Relaxed surfaces of ZnRhSb (F-43m)

Miller indices refer to the conventional cell with roughly a = 6.0 Å. A slab's termination, or an adsorbate's site, needn't be the most stable one. Unless it was free, the lattice is the bulk crystal's, which may come from another functional.

A (111) slab with OH added as an adsorbate (HORh9Sb9Zn9), relaxed in RPBE with the first 18 atoms held:
29
Lattice="0 7.586 0 -6.5697 3.793 0 0 0 23.2802" pbc="T T F"
Sb -2.19 1.264 6.019
Sb -4.38 5.057 6.019
Sb 0 5.057 6.019
Rh -4.38 2.529 6.847
Rh 0 2.529 6.847
Rh -2.19 6.322 6.847
Zn 0 0 7.727
Zn -2.19 3.793 7.727
Zn -4.38 7.586 7.727
Sb -4.38 2.529 9.496
Sb 0 2.529 9.496
Sb -2.19 6.322 9.496
Rh 0 0 10.39
Rh -2.19 3.793 10.39
Rh -4.38 7.586 10.39
Zn -2.19 1.264 11.284
Zn -4.38 5.057 11.284
Zn 0 5.057 11.284
Sb -0.079 0.064 13.106
Sb -2.172 3.702 13.121
Sb -4.321 7.619 13.063
Rh -4.4 5.091 13.807
Rh -6.537 8.846 13.801
Rh -2.297 8.775 14.174
Zn -4.464 2.604 14.577
Zn -2.186 6.2 14.569
Zn -6.382 6.463 14.872
O -1.176 1.898 16.032
H -0.834 1.107 16.482

A (111) slab with OH added as an adsorbate (HORh9Sb9Zn9), relaxed in RPBE with the first 18 atoms held:
29
Lattice="0 7.586 0 -6.5697 3.793 0 0 0 23.2802" pbc="T T F"
Sb -2.19 1.264 6.019
Sb -4.38 5.057 6.019
Sb 0 5.057 6.019
Rh -4.38 2.529 6.847
Rh 0 2.529 6.847
Rh -2.19 6.322 6.847
Zn 0 0 7.727
Zn -2.19 3.793 7.727
Zn -4.38 7.586 7.727
Sb -4.38 2.529 9.496
Sb 0 2.529 9.496
Sb -2.19 6.322 9.496
Rh 0 0 10.39
Rh -2.19 3.793 10.39
Rh -4.38 7.586 10.39
Zn -2.19 1.264 11.284
Zn -4.38 5.057 11.284
Zn 0 5.057 11.284
Sb 0 0.003 13.117
Sb -2.21 3.791 13.099
Sb -4.36 7.584 13.099
Rh 0 4.989 13.836
Rh -2.191 1.282 13.86
Rh -4.379 5.075 13.86
Zn -2.161 6.319 14.57
Zn -4.409 10.112 14.57
Zn 0 2.679 15.088
O 0 1.82 16.736
H 0 2.443 17.483
